Computed properties of MgAu2S4 (I41/a)

MgAu2S4 was derived from MgAu2O4 (I41/a; itself a constructed crystal) by replacing O by S.

How was it computed?
We optimised the atoms and lattice with plane-wave r2SCAN, keeping the symmetry. We then ran the hybrid HSE06 on the result. For comparison we relaxed it with PBEsol.

Computing times, on virtual CPUs of a shared AMD EPYC server
Method | k-points | One run
r2SCAN | 5×5×5 | 79 s on 1 CPU
PBEsol | 5×5×5 | 36 s on 1 CPU
r2SCAN+D3(BJ) | 5×5×5 | 58 s on 1 CPU
HSE06 | 3×3×3 | 67 s on 2 CPUs
r2SCAN50 | 3×3×3 | 2.3 min on 2 CPUs
One run is the wall time to compute the 14-atom cell from scratch, at fixed geometry with those k-points, plus any analysis of its bands, orbitals and charges, which differs between methods.

The formation energy's elemental references include the S8 molecule.

Where are the atoms?
The crystal is tetragonal (I41/a). Its primitive cell in extended XYZ format, in Å:
14
Lattice="-3.3538 3.3538 6.0307 3.3538 -3.3538 6.0307 3.3538 3.3538 -6.0307" pbc="T T T"
S 1.11 2.078 5.47
S -1.11 1.275 9.606
S 1.275 1.11 2.455
S 2.078 -1.11 6.591
S 2.244 1.275 -0.56
S 4.463 2.078 3.576
S 2.078 2.244 -3.576
S 1.275 4.463 0.56
Mg 0 3.354 3.015
Mg 0 0 0
Au 0 1.677 7.538
Au 1.677 0 4.523
Au 3.354 1.677 1.508
Au 1.677 3.354 -1.508

What does the calculation predict?
Method | Band gap (eV) | Formation energy (eV/atom) | Volume per atom (Å³) | Bulk modulus (GPa)
r2SCAN | 0.89 | −0.516 | 19.38 | n/a
HSE06 | 1.41 | n/a | n/a | n/a
PBEsol | 0.70 | −0.458 | 18.82 | 72

In r2SCAN the gap is indirect; the valence edge is mainly S p; the conduction edge is mainly S p and Au d. r2SCAN50 typically makes a semiconductor's gap 2.2 eV too wide. The hybrid r2SCAN50 in a DFT program disagrees on the band gap, giving 3.50 eV.

What is known of its stability?
At 0 K, r2SCAN finds it unstable, with imaginary vibration at the zone centre (down to 28i cm⁻¹), though PBEsol finds no imaginary vibration at the zone centre.